Relaxed surfaces of Pd4Sn (R-3m)

Miller indices refer to the conventional cell with roughly a = 5.6 Å, c = 34.4 Å. A slab's termination, or an adsorbate's site, needn't be the most stable one. Unless it was free, the lattice is the bulk crystal's, which may come from another functional.

A (0001) slab (16 Pd and 4 Sn atoms), relaxed in r2SCAN:
20
Lattice="5.6313 0 0 -2.8157 4.8769 0 0 0 23.486" pbc="T T F"
Sn 0 0 7.191
Pd 2.816 0.003 7.192
Pd 1.411 2.437 7.192
Pd 4.221 2.437 7.192
Pd 0 1.629 9.457
Sn 2.816 1.626 9.485
Pd -1.405 4.063 9.457
Pd 1.405 4.063 9.457
Pd 1.408 0.813 11.743
Pd 4.223 0.813 11.743
Pd 0 3.251 11.743
Pd 2.816 3.251 11.743
Sn 0 0 14.001
Pd -1.405 2.44 14.029
Pd 1.405 2.44 14.029
Pd 0 4.874 14.029
Pd 0 1.623 16.294
Sn 2.816 1.626 16.295
Pd -1.411 4.066 16.294
Pd 1.411 4.066 16.294

A (10-11) slab (48 Pd and 12 Sn atoms), relaxed in r2SCAN with the first 24 atoms held:
60
Lattice="5.6313 0 0 -2.8157 11.6296 0 0 0 28.2835" pbc="T T F"
Sn 0 9.63 11.478
Pd 2.816 9.577 11.486
Pd 1.408 0.341 11.969
Pd 4.223 0.341 11.969
Sn 0 2.681 12.46
Pd 2.816 2.734 12.452
Pd 1.405 5.126 12.933
Pd 4.227 5.126 12.933
Pd 0 7.526 13.414
Sn 2.816 7.531 13.417
Pd -1.407 9.918 13.901
Pd 1.407 9.918 13.901
Pd 0 0.682 14.383
Pd 2.816 0.682 14.383
Pd 1.408 3.075 14.866
Pd 4.223 3.075 14.866
Sn 0 5.462 15.35
Pd 2.816 5.467 15.353
Pd -1.411 7.867 15.834
Pd 1.411 7.867 15.834
Pd 0 10.259 16.314
Sn 2.816 10.312 16.307
Pd 1.408 1.023 16.798
Pd 4.223 1.023 16.798
Pd -1.405 11.439 7.304
Pd 1.405 11.439 7.304
Pd 0 2.113 7.69
Sn 2.816 2.09 7.657
Pd 1.405 4.477 8.141
Pd 4.227 4.477 8.141
Sn 0 6.877 8.574
Pd 2.816 6.859 8.609
Pd -1.401 9.229 9.02
Pd 1.401 9.229 9.02
Pd 0 11.603 9.624
Pd 2.816 11.601 9.614
Pd 1.409 2.392 10.054
Pd 4.223 2.392 10.054
Pd 0 4.794 10.531
Sn 2.816 4.773 10.513
Pd -1.404 7.202 10.993
Pd 1.404 7.202 10.993
Pd 0 3.421 17.269
Sn 2.816 3.351 17.306
Pd -1.409 5.817 17.765
Pd 1.409 5.817 17.765
Sn 0 8.227 18.247
Pd 2.816 8.228 18.23
Pd -1.415 10.635 18.689
Pd 1.415 10.635 18.689
Pd 0 1.424 19.243
Pd 2.816 1.355 19.298
Pd 1.416 3.769 19.664
Pd 4.216 3.769 19.664
Pd 0 6.137 20.159
Sn 2.816 6.121 20.17
Pd -1.408 8.514 20.606
Pd 1.408 8.514 20.606
Sn 0 10.872 21.012
Pd 2.816 10.899 21.013

A (10-14) slab (48 Pd and 12 Sn atoms), relaxed in r2SCAN with the first 24 atoms held:
60
Lattice="5.6313 0 0 0 13.2245 0 0 0 26.5942" pbc="T T F"
Sn 0 9.668 10.935
Pd 2.816 9.621 10.961
Pd 1.405 7.219 11.387
Pd 4.227 7.219 11.387
Pd 0 4.809 11.816
Sn 2.816 4.803 11.815
Pd 1.407 2.404 12.236
Pd 4.224 2.404 12.236
Pd 0 0 12.661
Pd 2.816 0 12.661
Pd 1.407 10.82 13.085
Pd 4.224 10.82 13.085
Pd 0 8.415 13.505
Sn 2.816 8.422 13.506
Pd 1.405 6.006 13.934
Pd 4.227 6.006 13.934
Sn 0 3.557 14.386
Pd 2.816 3.603 14.36
Pd 1.408 1.199 14.784
Pd 4.223 1.199 14.784
Pd 0 12.019 15.208
Sn 2.816 12.066 15.182
Pd 1.411 9.617 15.633
Pd 4.22 9.617 15.633
Pd 1.4 4.65 7.273
Pd 4.231 4.65 7.273
Sn 0 2.309 7.62
Pd 2.816 2.292 7.657
Pd 1.402 13.175 8.051
Pd 4.229 13.175 8.051
Pd 0 10.815 8.481
Pd 2.816 10.836 8.49
Pd 1.405 8.449 8.866
Pd 4.226 8.449 8.866
Pd 2.816 6.048 9.227
Sn 0 6.088 9.157
Pd 1.415 3.612 9.738
Pd 4.216 3.612 9.738
Sn 2.816 1.146 10.142
Pd 0 1.208 10.127
Pd 1.403 12.031 10.581
Pd 4.228 12.031 10.581
Sn 0 7.204 16.06
Pd 2.816 7.216 16.057
Pd 1.409 4.81 16.454
Pd 4.222 4.81 16.454
Pd 0 2.388 16.865
Pd 2.816 2.369 16.865
Pd 1.388 13.178 17.4
Pd 4.243 13.178 17.4
Sn 0 10.784 17.736
Pd 2.816 10.808 17.724
Pd 1.408 8.404 18.158
Pd 4.223 8.404 18.158
Pd 0 6.011 18.567
Sn 2.816 6.016 18.585
Pd 1.419 3.652 18.946
Pd 4.212 3.652 18.946
Sn 0 1.359 19.335
Pd 2.816 1.281 19.369
